Relaxed surfaces of Ti2W3N5 (Cm)

Miller indices refer to the conventional cell with roughly a = 7.5 Å, b = 2.9 Å, c = 18.6 Å, beta = 94.5°. A slab's termination, or an adsorbate's site, needn't be the most stable one. Unless it was free, the lattice is the bulk crystal's, which may come from another functional.

A (001) slab (10 N, 4 Ti and 6 W atoms), relaxed in r2SCAN with the first 8 atoms held:
20
Lattice="2.8529 0 0 -1.4264 3.7398 0 0 0 31.6818" pbc="T T F"
Ti 1.426 2.832 12.913
N 1.426 0.715 13.212
W 0 1.208 14.726
N 1.426 2.775 15.036
Ti 0 3.27 16.598
N 0 1.154 16.906
W 1.426 1.644 18.416
N 0 3.217 18.734
W 0 0.341 7.442
N 1.426 1.939 7.673
Ti 0 2.396 9.205
N 0 0.295 9.504
W 1.426 0.771 11.035
N 0 2.336 11.344
Ti 1.426 3.713 20.284
N 1.426 1.583 20.601
W 0 2.057 22.129
N 1.426 3.664 22.433
W 1.426 0.475 23.951
N 0 1.962 24.219

A (001) slab (10 N, 4 Ti and 6 W atoms), relaxed in r2SCAN with the first 8 atoms held:
20
Lattice="2.8529 0 0 -1.4264 3.7398 0 0 0 31.6743" pbc="T T F"
W 0 1.208 12.866
N 1.426 2.775 13.175
Ti 0 3.27 14.737
N 0 1.154 15.046
W 1.426 1.644 16.555
N 0 3.217 16.873
Ti 1.426 3.71 18.415
N 1.426 1.593 18.747
Ti 0 2.412 7.41
N 0 0.314 7.676
W 1.426 0.772 9.169
N 0 2.347 9.47
Ti 1.426 2.835 11.053
N 1.426 0.72 11.354
W 0 2.072 20.248
N 1.426 3.655 20.567
W 1.426 0.424 22.162
N 0 2.009 22.443
W 1.426 2.608 23.968
N 1.426 0.362 24.217

A (10-3) slab (50 N, 20 Ti and 30 W atoms), relaxed in r2SCAN with the first 40 atoms held:
100
Lattice="2.8529 0 0 0 27.9621 0 0 0 25.5026" pbc="T T F"
N 0 1.32 10.709
N 0 4.131 10.695
N 0 6.954 10.675
N 0 9.784 10.693
N 0 12.539 10.687
N 0 15.365 10.692
N 0 18.121 10.697
N 0 20.948 10.697
N 0 23.699 10.702
N 0 26.528 10.7
W 0 2.706 12.343
W 0 5.559 12.319
W 0 8.384 12.344
Ti 0 11.171 12.336
Ti 0 16.739 12.329
Ti 0 22.31 12.327
Ti 0 27.878 12.324
W 0 13.951 12.364
W 0 19.524 12.367
W 0 25.097 12.365
N 1.426 4.15 13.15
N 1.426 1.327 13.17
N 1.426 6.98 13.167
N 1.426 9.735 13.161
N 1.426 12.561 13.166
N 1.426 15.317 13.171
N 1.426 18.144 13.172
N 1.426 20.895 13.176
N 1.426 23.724 13.175
N 1.426 26.478 13.183
W 1.426 2.755 14.794
W 1.426 5.58 14.819
Ti 1.426 8.367 14.811
W 1.426 11.147 14.838
Ti 1.426 13.935 14.803
W 1.426 16.72 14.841
Ti 1.426 19.506 14.801
W 1.426 22.293 14.839
Ti 1.426 25.074 14.798
W 1.426 27.864 14.818
Ti 0 5.531 7.41
W 0 13.957 7.411
Ti 0 16.745 7.423
W 0 19.54 7.443
Ti 0 22.323 7.416
Ti 0 27.895 7.415
W 0 2.733 7.481
W 0 8.347 7.484
W 0 11.2 7.454
W 0 25.117 7.457
N 1.426 1.327 8.208
N 1.426 4.132 8.218
N 1.426 6.918 8.175
N 1.426 9.777 8.157
N 1.426 12.579 8.23
N 1.426 15.357 8.185
N 1.426 18.141 8.193
N 1.426 20.932 8.201
N 1.426 23.714 8.202
N 1.426 26.509 8.217
W 1.426 5.505 9.838
W 1.426 8.369 9.83
Ti 1.426 13.985 9.846
Ti 1.426 19.535 9.849
Ti 1.426 2.713 9.853
W 1.426 11.201 9.874
W 1.426 16.753 9.884
W 1.426 22.32 9.89
Ti 1.426 25.103 9.852
W 1.426 27.893 9.886
N 0 1.344 15.6
N 0 4.15 15.627
N 0 6.914 15.62
N 0 9.753 15.637
N 0 12.505 15.637
N 0 15.341 15.637
N 0 18.094 15.639
N 0 20.934 15.635
N 0 23.691 15.64
N 0 26.523 15.621
W 0 2.765 17.302
W 0 8.36 17.324
W 0 13.936 17.325
W 0 19.496 17.322
W 0 25.063 17.311
W 0 27.889 17.283
Ti 0 5.588 17.358
Ti 0 11.167 17.365
Ti 0 16.717 17.358
Ti 0 22.256 17.352
N 1.426 6.969 17.937
N 1.426 12.575 17.948
N 1.426 20.865 17.943
N 1.426 1.321 17.972
N 1.426 4.043 17.95
N 1.426 9.662 17.957
N 1.426 15.261 17.952
N 1.426 18.173 17.952
N 1.426 23.801 17.955
N 1.426 26.547 17.976

A (11-3) slab (50 N, 20 Ti and 30 W atoms), relaxed in r2SCAN with the first 40 atoms held:
100
Lattice="4.0026 0 0 -0.424 19.9537 0 0 0 25.4712" pbc="T T F"
W 2.997 0.974 10.685
Ti 0.925 2.975 10.671
W 2.882 4.959 10.675
W 0.843 6.99 10.663
W 2.857 9.011 10.674
Ti 0.797 11.014 10.665
W 2.77 12.974 10.685
Ti 0.697 14.986 10.666
W 2.674 16.95 10.686
Ti 0.598 18.96 10.667
N 2.031 0.008 12.324
N 3.959 1.978 12.321
N 1.933 3.998 12.319
N 3.866 5.96 12.322
N 1.836 7.99 12.313
N -0.177 9.993 12.323
N 1.801 11.99 12.33
N -0.278 13.961 12.326
N 1.705 15.979 12.326
N -0.373 17.945 12.324
Ti 0.006 0.004 13.139
Ti 3.911 3.973 13.143
W 1.866 5.957 13.147
W 3.829 7.988 13.134
W 1.84 10.009 13.146
Ti -0.22 12.012 13.137
Ti -0.32 15.984 13.138
W 1.98 1.972 13.156
W 1.754 13.972 13.157
W 1.657 17.948 13.158
N 1.014 1.006 14.796
N 2.942 2.976 14.793
N 0.916 4.996 14.791
N 2.849 6.958 14.793
N 0.819 8.988 14.785
N 2.809 10.991 14.795
N 0.784 12.988 14.802
N 2.708 14.959 14.797
N 0.689 16.977 14.798
N 2.613 18.943 14.796
N 1.913 4.049 7.542
N -0.125 6.003 7.507
N 1.833 7.928 7.519
N 1.996 0.015 7.569
N -0.035 2.039 7.561
N -0.19 9.95 7.553
N 1.766 11.958 7.564
N -0.276 13.964 7.571
N 1.67 15.963 7.564
N -0.368 17.974 7.572
Ti 1.953 1.95 8.123
Ti 1.815 10.038 8.095
Ti 1.72 14.005 8.108
Ti 1.628 17.955 8.11
W 3.917 3.924 8.189
W 1.867 5.983 8.173
W -0.144 8.038 8.188
W -0.227 12.007 8.205
W -0.315 15.966 8.212
W -0.404 19.919 8.208
N 0.968 0.978 9.873
N 2.965 3.022 9.869
N 0.889 4.984 9.875
N 2.847 6.987 9.864
N 0.823 8.963 9.865
N 2.823 10.987 9.876
N 0.729 12.947 9.872
N 2.731 14.987 9.873
N 0.636 16.935 9.873
N 2.635 18.978 9.873
Ti 2.992 0.995 15.612
W 0.971 2.959 15.622
Ti 2.898 4.963 15.616
W 0.861 6.93 15.647
W 2.817 8.995 15.643
W 0.823 11.022 15.629
Ti 2.759 13.023 15.622
W 0.736 14.97 15.626
Ti 2.66 16.983 15.612
W 0.641 18.941 15.624
N 0 1.981 17.26
N 1.943 3.956 17.261
N -0.083 5.951 17.276
N 1.872 7.942 17.304
N -0.199 9.999 17.291
N 1.748 12.011 17.286
N -0.259 14.004 17.27
N 1.683 15.971 17.273
N -0.341 17.967 17.263
N 1.605 19.94 17.265
W -0.039 3.948 18.012
W -0.132 7.972 17.989
W 1.803 9.994 18.004
W -0.239 11.995 18.014
W -0.296 15.963 18.021
W -0.371 19.929 18.027
Ti 1.97 1.998 18.077
Ti 1.913 5.94 18.082
Ti 1.682 14.043 18.104
Ti 1.614 17.999 18.08
